Relaxed point defects in Ti3B4 (Immm)

Each is one defect in a periodic cell, named by the atoms that it adds and removes. Nearby atoms may have rearranged, and its site needn't be the most stable one. Unless it was free, the lattice is the bulk crystal's, which may come from another functional.

One interstitial O atom (B36OTi27), relaxed in r2SCAN with the lattice free:
64
Lattice="9.1012 0 0 -4.5506 4.8796 -6.9402 4.5506 4.8795 6.9403" pbc="T T T"
Ti 3.05 4.878 -4.657
Ti -0.003 4.878 -4.41
Ti 6.103 4.878 -4.41
O 3.05 4.878 -2.842
Ti -1.5 3.257 -2.585
Ti 1.562 3.289 -2.557
Ti 4.539 3.289 -2.557
Ti -1.5 6.499 -2.585
Ti 1.562 6.467 -2.557
Ti 4.539 6.467 -2.557
B 0.021 1.64 -1.851
B 6.079 1.64 -1.851
B 0.021 8.116 -1.851
B 6.079 8.116 -1.851
B 3.05 1.649 -1.841
B 0.026 4.878 -1.82
B 6.075 4.878 -1.82
B 3.05 8.107 -1.841
B 3.05 4.878 -1.441
B 1.534 1.634 -0.91
B 4.567 1.634 -0.91
B 7.601 1.64 -0.933
B 7.601 4.878 -0.9
B 1.534 8.122 -0.91
B 4.567 8.122 -0.91
B 7.601 8.116 -0.933
B 1.484 4.878 -0.787
B 4.617 4.878 -0.787
Ti 0.012 3.252 -0.002
Ti 6.089 3.252 -0.002
Ti 0.012 6.504 -0.002
Ti 6.089 6.504 -0.002
Ti 3.05 3.221 0.06
Ti 3.05 6.535 0.06
B 7.601 1.671 0.82
B 7.601 8.085 0.82
B 1.534 1.624 0.871
B 4.567 1.624 0.871
B 1.519 4.878 0.942
B 4.581 4.878 0.942
B 7.601 4.878 0.886
B 1.534 8.132 0.871
B 4.567 8.132 0.871
B 3.05 1.616 1.81
B 6.088 1.623 1.773
B 9.114 1.623 1.773
B 6.093 4.878 1.839
B 9.109 4.878 1.839
B 3.05 8.14 1.81
B 6.088 8.133 1.773
B 9.114 8.133 1.773
B 3.05 4.878 1.858
Ti 4.579 3.236 2.577
Ti 10.622 3.236 2.577
Ti 7.601 3.257 2.552
Ti 4.579 6.52 2.577
Ti 7.601 6.499 2.552
Ti 10.622 6.52 2.577
Ti 3.05 4.878 4.354
Ti 6.09 4.878 4.364
Ti 9.112 4.878 4.364
Ti 4.583 4.878 6.88
Ti 7.601 4.878 6.918
Ti 10.618 4.878 6.88
